Relaxed crystal structures

Sc2FeSi2 (Immm), relaxed in r2SCAN:
{"group": "Immm", "cell": {"a": 8.282, "b": 5.056, "c": 3.896}, "sites": [["Sc", "4f", 0.2, 0.5, 0], ["Fe", "2a", 0, 0, 0], ["Si", "4h", 0, 0.2546, 0.5]]}

FeBe2Al2 (C2/m), relaxed in r2SCAN:
{"group": "C2/m", "cell": {"a": 7.532, "b": 4.424, "c": 5.172, "beta": 134.04}, "sites": [["Al", "4i", 0.3431, 0, 0.6546], ["Fe", "2a", 0, 0, 0], ["Be", "4e", 0.25, 0.25, 0]]}

Hf2FeSi2 (C2/m), relaxed in r2SCAN:
{"group": "C2/m", "cell": {"a": 9.759, "b": 3.879, "c": 9.406, "beta": 118.49}, "sites": [["Hf", "4i", 0.0008, 0, 0.3257], ["Hf", "4i", 0.1881, 0, 0.1], ["Fe", "4i", 0.2781, 0, 0.6293], ["Si", "4i", 0.3549, 0, 0.4291], ["Si", "4i", 0.4863, 0, 0.1221]]}

Nb2FeSi2 (C2/m), relaxed in r2SCAN:
{"group": "C2/m", "cell": {"a": 9.62, "b": 3.734, "c": 9.093, "beta": 118.86}, "sites": [["Nb", "4i", 0.9925, 0, 0.3241], ["Nb", "4i", 0.1892, 0, 0.1007], ["Fe", "4i", 0.2798, 0, 0.626], ["Si", "4i", 0.3565, 0, 0.427], ["Si", "4i", 0.4842, 0, 0.1217]]}

Ta2FeSi2 (Immm), relaxed in r2SCAN:
{"group": "Immm", "cell": {"a": 7.684, "b": 5.005, "c": 3.658}, "sites": [["Ta", "4f", 0.2019, 0.5, 0], ["Fe", "2a", 0, 0, 0], ["Si", "4h", 0, 0.2638, 0.5]]}

Hf2FeSi2 (C2/m), relaxed in PBEsol:
{"group": "C2/m", "cell": {"a": 9.679, "b": 3.859, "c": 9.29, "beta": 118.52}, "sites": [["Hf", "4i", -0.0009, 0, 0.3264], ["Hf", "4i", 0.1864, 0, 0.1005], ["Fe", "4i", 0.2761, 0, 0.6249], ["Si", "4i", 0.3528, 0, 0.4277], ["Si", "4i", 0.4873, 0, 0.1252]]}

Hf2FeSi2 (Immm), relaxed in r2SCAN:
{"group": "Immm", "cell": {"a": 8.023, "b": 5.197, "c": 3.759}, "sites": [["Hf", "4f", 0.2059, 0.5, 0], ["Fe", "2a", 0, 0, 0], ["Si", "4h", 0, 0.2671, 0.5]]}

Hf2FeSi2 (P4/mbm), relaxed in r2SCAN:
{"group": "P4/mbm", "cell": {"a": 6.348, "c": 3.93}, "sites": [["Hf", "4g", 0.1741, 0.6741, 0], ["Fe", "2b", 0, 0, 0.5], ["Si", "4h", 0.3687, 0.8687, 0.5]]}
